Relaxed structures: I4/mcm W5Si3(110) on Pm-3m HoRh(110)

2 cells of W5Si3(110) on 4 of HoRh(110), with [001] along [1-10]; the film is strained by −0.5% and −3.1% in the plane and +1.5% along its normal. The learned potential PET-MAD placed the film on the substrate, for up to three pairs of terminations. DFT then relaxed up to 6 Å on each side of the interface, with the rest of the substrate held and the rest of the film rigid, and the same atoms of each slab alone.

The interface (20 Ho, 20 Rh, 24 Si and 40 W atoms), relaxed in r2SCAN+rVV10:
104
Lattice="0 4.7719 0 -13.497 0 0 0 0 38.4" pbc="T T F"
Ho -13.496 4.771 6.834
Ho -10.121 4.771 6.834
Ho -6.747 4.771 6.834
Ho -3.373 4.771 6.834
Rh -11.807 2.378 7.101
Rh -8.433 2.378 7.101
Rh -5.059 2.378 7.101
Rh -1.685 2.378 7.101
Rh -11.809 4.769 9.239
Rh -8.435 4.769 9.239
Rh -5.061 4.769 9.239
Rh -1.687 4.769 9.239
Ho -13.494 2.384 9.325
Ho -10.12 2.384 9.325
Ho -6.746 2.384 9.325
Ho -3.372 2.384 9.325
Ho -10.123 0 11.739
Ho -6.749 0 11.739
Ho -3.374 0 11.739
Ho 0 0 11.739
Rh -11.81 2.386 11.739
Rh -8.436 2.386 11.739
Rh -5.061 2.386 11.739
Rh -1.687 2.386 11.739
Rh -11.809 0.002 14.047
Rh -5.06 0.001 14.047
Rh -1.686 0.11 14.124
Ho -10.14 2.283 14.137
Ho -6.732 2.283 14.137
Ho -13.48 2.492 14.137
Ho -3.392 2.491 14.137
Rh -8.435 4.665 14.124
Ho -13.423 0.281 16.469
Ho -3.439 0.278 16.468
Rh -8.434 2.202 16.532
Rh -1.686 2.576 16.533
Ho -10.188 4.499 16.468
Ho -6.675 4.497 16.469
Rh -11.804 2.389 17.26
Rh -5.054 2.39 17.26
Si -1.683 1.078 18.72
Si -8.431 3.703 18.72
W -9.779 1.349 18.849
W -7.081 1.349 18.849
W -3.031 3.433 18.85
W -0.333 3.432 18.849
W -12.732 1.122 19.664
W -4.128 1.122 19.666
W -10.877 3.66 19.665
W -5.984 3.66 19.664
W -1.681 2.339 21.127
W -8.431 2.442 21.126
W -8.431 0.042 21.156
Si -10.716 1.234 21.163
Si -6.145 1.234 21.163
Si -12.893 3.548 21.163
Si -3.968 3.547 21.163
W -1.682 4.739 21.156
W -12.805 1.184 22.491
W -4.056 1.185 22.491
W -10.805 3.597 22.491
W -6.056 3.597 22.491
Si -1.683 1.18 23.456
Si -8.431 3.601 23.457
W -9.775 1.215 23.559
W -7.086 1.215 23.559
W -3.026 3.566 23.559
W -0.338 3.567 23.559
Si -11.805 0.005 24.575
Si -5.056 0.005 24.574
Si -11.804 2.391 24.574
Si -5.056 2.391 24.575
W -3.033 1.198 25.6
W -0.333 1.198 25.597
W -9.781 3.584 25.6
W -7.082 3.584 25.597
Si -8.431 1.198 25.703
Si -1.682 3.583 25.703
W -10.813 1.197 26.634
W -6.051 1.197 26.634
W -12.799 3.583 26.634
W -4.064 3.583 26.634
W -8.432 0.005 27.992
W -1.685 0.003 27.991
Si -12.886 1.196 28.019
Si -3.979 1.196 28.02
W -8.433 2.389 27.991
W -1.683 2.391 27.992
Si -10.728 3.583 28.02
Si -6.137 3.582 28.019
W -10.769 1.198 29.419
W -6.095 1.196 29.423
W -12.843 3.582 29.423
W -4.021 3.584 29.419
Si -8.43 1.199 30.421
W -3.035 1.197 30.376
W -0.325 1.194 30.381
W -9.784 3.583 30.376
W -7.073 3.58 30.381
Si -1.682 3.584 30.421
Si -11.799 0.004 31.525
Si -5.057 0.004 31.521
Si -11.805 2.39 31.521
Si -5.051 2.39 31.525

The strained slab of I4/mcm W5Si3(110) alone (24 Si and 40 W atoms), relaxed in r2SCAN+rVV10:
64
Lattice="0 4.7719 0 -13.497 0 0 0 0 25.92" pbc="T T F"
Si -1.682 1.201 6.496
Si -8.43 3.587 6.496
W -9.726 1.201 6.775
W -7.135 1.201 6.775
W -2.978 3.587 6.775
W -0.386 3.587 6.775
W -12.735 1.201 7.56
W -4.126 1.201 7.559
W -10.874 3.587 7.559
W -5.987 3.587 7.56
W -1.682 0.017 9.005
Si -10.712 1.201 9.034
Si -6.149 1.201 9.034
W -8.43 2.403 9.005
W -1.682 2.385 9.006
Si -12.897 3.587 9.034
Si -3.964 3.587 9.034
W -8.43 4.771 9.006
W -12.805 1.201 10.351
W -4.056 1.201 10.351
W -10.805 3.587 10.351
W -6.056 3.587 10.351
Si -1.682 1.2 11.322
Si -8.431 3.587 11.322
W -9.775 1.201 11.422
W -7.085 1.201 11.422
W -3.027 3.587 11.422
W -0.337 3.587 11.422
Si -11.804 0.008 12.442
Si -5.056 0.008 12.441
Si -11.804 2.394 12.441
Si -5.056 2.394 12.442
W -3.032 1.201 13.467
W -0.333 1.201 13.464
W -9.781 3.587 13.467
W -7.081 3.587 13.464
Si -8.43 1.201 13.57
Si -1.682 3.587 13.57
W -10.813 1.2 14.501
W -6.05 1.2 14.501
W -12.799 3.586 14.501
W -4.064 3.586 14.501
W -8.431 0.008 15.859
W -1.684 0.006 15.858
Si -12.886 1.199 15.886
Si -3.979 1.2 15.887
W -8.433 2.392 15.858
W -1.683 2.394 15.859
Si -10.727 3.586 15.887
Si -6.137 3.585 15.886
W -10.769 1.201 17.286
W -6.094 1.199 17.29
W -12.843 3.585 17.29
W -4.021 3.587 17.286
W -3.035 1.2 18.243
W -0.324 1.198 18.248
W -9.784 3.586 18.243
W -7.073 3.583 18.248
Si -8.43 1.202 18.288
Si -1.682 3.588 18.288
Si -11.799 0.007 19.392
Si -5.056 0.007 19.388
Si -11.805 2.393 19.388
Si -5.05 2.393 19.392

The interface (20 Ho, 20 Rh, 24 Si and 40 W atoms), relaxed in r2SCAN+rVV10:
104
Lattice="0 4.7719 0 -13.497 0 0 0 0 38.4" pbc="T T F"
Ho -13.496 4.771 6.687
Ho -10.121 4.771 6.687
Ho -6.747 4.771 6.687
Ho -3.373 4.771 6.687
Rh -11.807 2.378 6.954
Rh -8.433 2.378 6.954
Rh -5.059 2.378 6.954
Rh -1.685 2.378 6.954
Rh -11.809 4.769 9.092
Rh -8.435 4.769 9.092
Rh -5.061 4.769 9.092
Rh -1.687 4.769 9.092
Ho -13.494 2.384 9.177
Ho -10.12 2.384 9.177
Ho -6.746 2.384 9.177
Ho -3.372 2.384 9.177
Ho -10.123 0 11.592
Ho -6.749 0 11.592
Ho -3.374 0 11.592
Ho 0 0 11.592
Rh -11.81 2.386 11.592
Rh -8.436 2.386 11.592
Rh -5.061 2.386 11.592
Rh -1.687 2.386 11.592
Rh -5.044 0.11 13.926
Ho -13.492 2.388 13.922
Rh -8.452 4.665 13.93
Rh -1.685 0.1 13.973
Ho -10.096 2.184 13.987
Ho -6.745 2.393 14.035
Ho -3.396 2.591 13.973
Rh -11.81 4.679 13.978
Ho -6.745 0.021 16.291
Rh -11.835 2.081 16.276
Rh -1.659 2.691 16.262
Ho -0.009 0.003 16.425
Ho -3.4 0.639 16.412
Ho -10.109 4.149 16.429
Rh -5.278 2.56 16.945
Rh -8.164 2.28 16.958
Si -10.141 1.548 17.954
Si -3.297 3.263 17.965
Si -6.717 2.406 18.846
W -1.277 2.318 19.035
W -12.158 2.486 19.041
W -8.146 0.069 19.067
W -5.299 4.745 19.067
Si -13.462 0.018 19.171
W -11.044 0.042 19.916
W -2.389 4.77 19.914
W -4.347 2.305 19.985
W -9.094 2.507 19.983
W -6.72 1.223 21.35
W -6.717 3.591 21.348
Si -9.005 0.054 21.402
W -13.478 1.212 21.442
Si -11.178 2.403 21.372
Si -2.258 2.409 21.368
W -13.455 3.599 21.442
Si -4.429 4.759 21.401
W -11.107 0.03 22.731
W -2.328 0.012 22.73
W -9.095 2.421 22.749
W -4.34 2.392 22.75
Si -13.467 0.021 23.731
Si -6.718 2.407 23.686
W -8.067 0.021 23.8
W -5.367 0.019 23.802
W -12.115 2.405 23.802
W -1.319 2.407 23.8
Si -10.092 1.214 24.823
Si -3.344 1.214 24.824
Si -10.092 3.6 24.824
Si -3.343 3.6 24.823
W -12.117 0.021 25.846
W -1.32 0.021 25.849
W -8.068 2.407 25.849
W -5.369 2.407 25.846
Si -6.718 0.021 25.952
Si -13.466 2.407 25.952
W -9.1 0.021 26.884
W -4.338 0.02 26.885
W -11.086 2.406 26.885
W -2.351 2.407 26.884
W -13.47 1.218 28.248
W -6.718 1.208 28.248
W -13.466 3.594 28.248
W -6.722 3.603 28.248
Si -11.174 0 28.252
Si -2.264 0.039 28.254
Si -9.013 2.425 28.254
Si -4.425 2.386 28.252
W -9.076 0.083 29.66
W -11.111 2.344 29.66
W -2.327 2.469 29.66
W -4.362 4.73 29.66
W -1.344 0.053 30.587
W -8.092 2.439 30.587
W -5.343 2.368 30.586
W -12.091 4.754 30.586
Si -6.717 0.018 30.705
Si -13.466 2.404 30.705
Si -3.344 1.208 31.677
Si -10.092 3.594 31.677

The strained slab of I4/mcm W5Si3(110) alone (24 Si and 40 W atoms), relaxed in r2SCAN+rVV10:
64
Lattice="0 4.7719 0 -13.497 0 0 0 0 26.88" pbc="T T F"
Si -10.085 1.221 6.601
Si -3.337 3.607 6.601
Si -13.46 0.028 7.515
Si -6.711 2.414 7.515
W -8.1 0.063 7.708
W -12.07 2.378 7.708
W -1.352 2.449 7.708
W -5.322 4.764 7.708
W -2.359 0.113 8.586
W -4.315 2.329 8.585
W -9.107 2.498 8.585
W -11.063 4.715 8.585
Si -8.995 0.057 10.018
W -13.464 1.212 9.99
W -6.707 1.23 9.99
Si -11.177 2.385 10.018
Si -2.246 2.443 10.018
W -13.455 3.616 9.99
W -6.716 3.598 9.99
Si -4.428 4.771 10.018
W -11.087 0.025 11.355
W -2.336 0.032 11.355
W -9.084 2.417 11.355
W -4.338 2.411 11.355
Si -13.46 0.028 12.31
Si -6.712 2.414 12.31
W -8.061 0.029 12.414
W -5.361 0.027 12.417
W -12.109 2.413 12.417
W -1.312 2.415 12.414
Si -10.085 1.222 13.438
Si -3.337 1.221 13.439
Si -10.086 3.607 13.439
Si -3.337 3.608 13.438
W -12.111 0.029 14.46
W -1.313 0.029 14.463
W -8.062 2.414 14.463
W -5.363 2.414 14.46
Si -6.712 0.028 14.566
Si -13.46 2.414 14.566
W -9.093 0.028 15.499
W -4.332 0.028 15.499
W -11.08 2.414 15.499
W -2.345 2.414 15.499
Si -11.168 0.008 16.867
Si -2.258 0.047 16.869
W -13.464 1.225 16.862
W -6.711 1.216 16.863
Si -9.006 2.433 16.869
Si -4.419 2.394 16.867
W -13.46 3.602 16.863
W -6.716 3.611 16.862
W -9.069 0.091 18.274
W -11.105 2.351 18.274
W -2.321 2.477 18.274
W -4.356 4.737 18.274
W -1.338 0.061 19.202
W -8.086 2.447 19.202
W -5.337 2.375 19.201
W -12.085 4.761 19.201
Si -6.711 0.026 19.32
Si -13.46 2.412 19.32
Si -3.337 1.216 20.291
Si -10.086 3.602 20.291

The interface (20 Ho, 20 Rh, 24 Si and 40 W atoms), relaxed in r2SCAN+rVV10:
104
Lattice="0 4.7719 0 -13.497 0 0 0 0 38.4" pbc="T T F"
Ho -13.496 4.771 6.988
Ho -10.121 4.771 6.988
Ho -6.747 4.771 6.988
Ho -3.373 4.771 6.988
Rh -11.807 2.378 7.255
Rh -8.433 2.378 7.255
Rh -5.059 2.378 7.255
Rh -1.685 2.378 7.255
Rh -11.809 4.769 9.393
Rh -8.435 4.769 9.393
Rh -5.061 4.769 9.393
Rh -1.687 4.769 9.393
Ho -13.494 2.384 9.479
Ho -10.12 2.384 9.479
Ho -6.746 2.384 9.479
Ho -3.372 2.384 9.479
Ho -10.123 0 11.893
Ho -6.749 0 11.893
Ho -3.374 0 11.893
Ho 0 0 11.893
Rh -11.81 2.386 11.893
Rh -8.436 2.386 11.893
Rh -5.061 2.386 11.893
Rh -1.687 2.386 11.893
Rh -8.441 0.001 14.118
Rh -11.861 0.001 14.297
Rh -5.013 0.001 14.294
Rh -1.691 0.001 14.309
Ho -10.106 2.386 14.263
Ho -6.77 2.386 14.254
Ho -3.344 2.387 14.287
Ho -0.035 2.387 14.283
Ho -10.024 0 16.526
Ho -6.854 0 16.507
Rh -11.865 2.388 16.543
Rh -5.022 2.388 16.547
Ho -3.308 0.002 16.794
Ho -0.09 0.002 16.786
Rh -1.702 2.39 17.07
Rh -8.417 2.382 17.172
Si -11.666 1.204 18.589
Si -5.244 1.203 18.59
Si -11.667 3.574 18.589
Si -5.243 3.575 18.59
Si -1.706 0.003 19.522
Si -8.46 2.39 19.536
W -3.016 2.389 19.532
W -0.398 2.389 19.534
W -9.746 0.004 19.707
W -7.172 0.004 19.699
W -12.872 0.003 20.545
W -4.039 0.003 20.545
W -10.786 2.389 20.675
W -6.129 2.389 20.672
Si -10.767 0.003 22.015
Si -6.147 0.003 22.012
W -8.456 1.204 22.021
W -1.708 1.194 21.954
Si -12.942 2.389 21.974
Si -3.972 2.389 21.971
W -8.456 3.575 22.021
W -1.708 3.584 21.954
W -12.839 0.003 23.358
W -4.074 0.004 23.357
W -10.857 2.389 23.382
W -6.056 2.389 23.382
Si -1.709 0.004 24.314
Si -8.457 2.389 24.314
W -9.805 0.004 24.416
W -7.105 0.002 24.418
W -3.057 2.39 24.416
W -0.356 2.388 24.418
Si -11.83 1.197 25.44
Si -5.082 1.196 25.441
Si -11.83 3.582 25.441
Si -5.081 3.583 25.44
Si -8.455 0.004 26.549
W -3.057 0.004 26.458
W -0.358 0.004 26.456
W -9.805 2.39 26.458
W -7.107 2.39 26.456
Si -1.707 2.39 26.549
W -10.83 0.004 27.507
W -6.082 0.003 27.509
W -12.83 2.389 27.509
W -4.081 2.39 27.507
Si -12.895 0.001 28.849
Si -4.016 0.002 28.849
Si -10.765 2.387 28.849
Si -6.146 2.387 28.849
W -8.457 1.189 28.865
W -1.708 1.206 28.862
W -8.457 3.591 28.862
W -1.709 3.575 28.865
W -10.769 0.004 30.238
W -6.143 0.002 30.241
W -12.891 2.388 30.241
W -4.02 2.39 30.238
W -2.986 0.002 31.102
W -0.436 0.001 31.099
W -9.735 2.388 31.102
W -7.185 2.386 31.099
Si -1.707 2.385 31.355
Si -8.456 4.771 31.355

The strained slab of I4/mcm W5Si3(110) alone (24 Si and 40 W atoms), relaxed in r2SCAN+rVV10:
64
Lattice="0 4.7719 0 -13.497 0 0 0 0 25.92" pbc="T T F"
Si -11.838 1.196 6.58
Si -5.089 1.196 6.579
Si -11.838 3.582 6.579
Si -5.089 3.582 6.58
Si -1.715 0.003 7.564
Si -8.464 2.389 7.564
W -9.803 0.004 7.706
W -7.124 0.004 7.706
W -3.055 2.389 7.706
W -0.375 2.389 7.706
W -12.863 0.003 8.657
W -4.064 0.003 8.657
W -10.813 2.389 8.657
W -6.115 2.389 8.657
Si -10.743 0.004 10.038
Si -6.184 0.003 10.039
W -8.463 1.205 10.038
W -1.715 1.188 10.037
Si -12.933 2.389 10.039
Si -3.995 2.389 10.038
W -8.463 3.574 10.037
W -1.715 3.591 10.038
W -12.824 0.003 11.399
W -4.103 0.004 11.399
W -10.851 2.39 11.399
W -6.076 2.389 11.399
Si -1.716 0.004 12.352
Si -8.465 2.39 12.352
W -9.812 0.004 12.454
W -7.112 0.002 12.456
W -3.064 2.39 12.454
W -0.364 2.388 12.456
Si -11.837 1.197 13.478
Si -5.089 1.197 13.479
Si -11.837 3.583 13.479
Si -5.089 3.583 13.478
W -3.064 0.004 14.496
W -0.366 0.004 14.495
W -9.812 2.39 14.496
W -7.114 2.39 14.495
Si -8.463 0.005 14.587
Si -1.714 2.391 14.587
W -10.837 0.004 15.545
W -6.089 0.004 15.547
W -12.837 2.39 15.547
W -4.088 2.39 15.545
Si -12.902 0.002 16.887
Si -4.024 0.002 16.887
W -8.465 1.189 16.903
W -1.716 1.206 16.9
Si -10.772 2.388 16.887
Si -6.154 2.388 16.887
W -8.464 3.592 16.9
W -1.716 3.575 16.903
W -10.776 0.005 18.276
W -6.15 0.002 18.279
W -12.899 2.388 18.279
W -4.028 2.391 18.276
W -2.994 0.003 19.14
W -0.443 0.001 19.137
W -9.742 2.389 19.14
W -7.192 2.387 19.137
Si -8.463 0 19.393
Si -1.715 2.385 19.393
